Mg2PH (P4/nmm)

This crystal was modelled from Ca2SbH (P4/nmm; itself a constructed crystal) by replacing Sb by P, then replacing Ca by Mg.

How was it computed?
Structure relaxed by PBEsol in the program VASP. Relaxed separately: the hybrid HSE06 (VASP) and the machine-learned potential MACE-MPA-0.

Computing times, on virtual CPUs of a shared Intel Xeon server
Method | k-points | One run
PBEsol (VASP) | 6×6×3 | not given
r2SCAN (GPAW) | 6×6×3 | 1.8 min on 2 CPUs
TASK (VASP) | 6×6×3 | not given
Hartree-Fock (VASP) | 3×3×2 | not given
HSE06 (VASP) | 4×4×2 | not given
MACE-MPA-0 | n/a | under 1 s on 1 CPU
One run is the wall time to compute the 8-atom cell from scratch, at fixed geometry with those k-points, plus any analysis of its bands, orbitals and charges, which differs between methods. Semilocal runs correct the energies, forces and stresses of HSE06 (VASP) for a coarse k-mesh, and a single run's time leaves them out.

A machine-learned potential finds that this structure, once disturbed, distorts and gains at least 114 meV per atom. The formation energy's elemental references include orthorhombic P. The HSE06 k-mesh is coarse, which can put its gap about 0.1 eV off. A review of the runs doubts the band gap from Hartree-Fock (VASP), as the step to a band edge, which was taken from another method's bands, may not hold here.

What does the calculation predict?
Property | Method and value
Band gap (eV) | PBEsol gives 0.00, HSE06 gives 0.62
Formation energy (eV/atom) | PBEsol gives −0.354, HSE06 gives −0.373, MACE-MPA-0 gives −0.303
Volume per atom (Å³) | PBEsol gives 13.95, HSE06 gives 13.98, MACE-MPA-0 gives 14.29
Harmonic-mean electron mass (m_e) | HSE06 gives 0.293
Harmonic-mean hole mass (m_e) | HSE06 gives 0.79

It has no band gap in PBEsol. Hartree-Fock typically makes a semiconductor's gap 5.9 eV too wide. Hartree-Fock in the program VASP disagrees on the band gap, giving 5.86 eV. TASK in the program VASP disagrees on the band gap, giving 0.99 eV.

What is known of its stability?
At 0 K, PBEsol finds it unstable against strain.

Where are the atoms?
The crystal is tetragonal (P4/nmm). Its primitive cell in POSCAR format:
Mg2PH
1.0
3.969 0 0
0 3.969 0
0 0 7.0824
H Mg P
2 4 2
Direct
0.5 0 0.0931
0 0.5 0.9069
0 0 0
0.5 0.5 0
0.5 0 0.3598
0 0.5 0.6402
0.5 0 0.7221
0 0.5 0.2779